Relaxed crystal structures

Li2PdH3 (Cmmm), relaxed in r2SCAN:
{"group": "Cmmm", "cell": {"a": 12.032, "b": 3.998, "c": 3.873}, "sites": [["Li", "2a", 0, 0, 0], ["Li", "2c", 0.5, 0, 0.5], ["Li", "4h", 0.1632, 0, 0.5], ["Pd", "4g", 0.3384, 0, 0], ["H", "2b", 0.5, 0, 0], ["H", "2d", 0, 0, 0.5], ["H", "4g", 0.18, 0, 0], ["H", "4h", 0.3409, 0, 0.5]]}

Li2PdH3 (Cmcm), relaxed in r2SCAN:
{"group": "Cmcm", "cell": {"a": 3.945, "b": 12.123, "c": 4.032}, "sites": [["Li", "4c", 0, 0.0758, 0.25], ["Li", "4c", 0, 0.7501, 0.25], ["Pd", "4c", 0, 0.4117, 0.25], ["H", "4c", 0, 0.2673, 0.25], ["H", "4c", 0, 0.5613, 0.25], ["H", "4c", 0, 0.9097, 0.25]]}

Li2CuH3 (Immm), relaxed in r2SCAN:
{"group": "Immm", "cell": {"a": 3.356, "b": 2.917, "c": 10.19}, "sites": [["Li", "4i", 0, 0, 0.3555], ["Cu", "2a", 0, 0, 0], ["H", "4i", 0, 0, 0.1597], ["H", "2b", 0.5, 0, 0]]}

Li2PdH3 (C2/m), relaxed in r2SCAN:
{"group": "C2/m", "cell": {"a": 10.208, "b": 2.994, "c": 7.162, "beta": 110.37}, "sites": [["Li", "4i", 0.6407, 0, 0.5347], ["Li", "4i", 0.6652, 0, 0.1166], ["Pd", "4i", 0.9812, 0, 0.238], ["H", "4i", 0.1662, 0, 0.3351], ["H", "4i", 0.6297, 0, 0.816], ["H", "2a", 0, 0, 0], ["H", "2c", 0, 0, 0.5]]}

Li2RhH3 (Cmmm), relaxed in r2SCAN:
{"group": "Cmmm", "cell": {"a": 11.706, "b": 3.961, "c": 3.78}, "sites": [["Li", "2a", 0, 0, 0], ["Li", "2c", 0.5, 0, 0.5], ["Li", "4h", 0.1626, 0, 0.5], ["Rh", "4g", 0.338, 0, 0], ["H", "2b", 0.5, 0, 0], ["H", "2d", 0, 0, 0.5], ["H", "4g", 0.1774, 0, 0], ["H", "4h", 0.3377, 0, 0.5]]}

Li2IrH3 (Immm), relaxed in PBEsol:
{"group": "Immm", "cell": {"a": 2.858, "b": 3.826, "c": 8.547}, "sites": [["Li", "4i", 0, 0, 0.3396], ["Ir", "2a", 0, 0, 0], ["H", "2d", 0.5, 0, 0.5], ["H", "4j", 0.5, 0, 0.1295]]}

Li2RhH3 (Immm), relaxed in r2SCAN:
{"group": "Immm", "cell": {"a": 2.875, "b": 3.808, "c": 8.493}, "sites": [["Li", "4i", 0, 0, 0.3398], ["Rh", "2a", 0, 0, 0], ["H", "2d", 0.5, 0, 0.5], ["H", "4j", 0.5, 0, 0.1296]]}
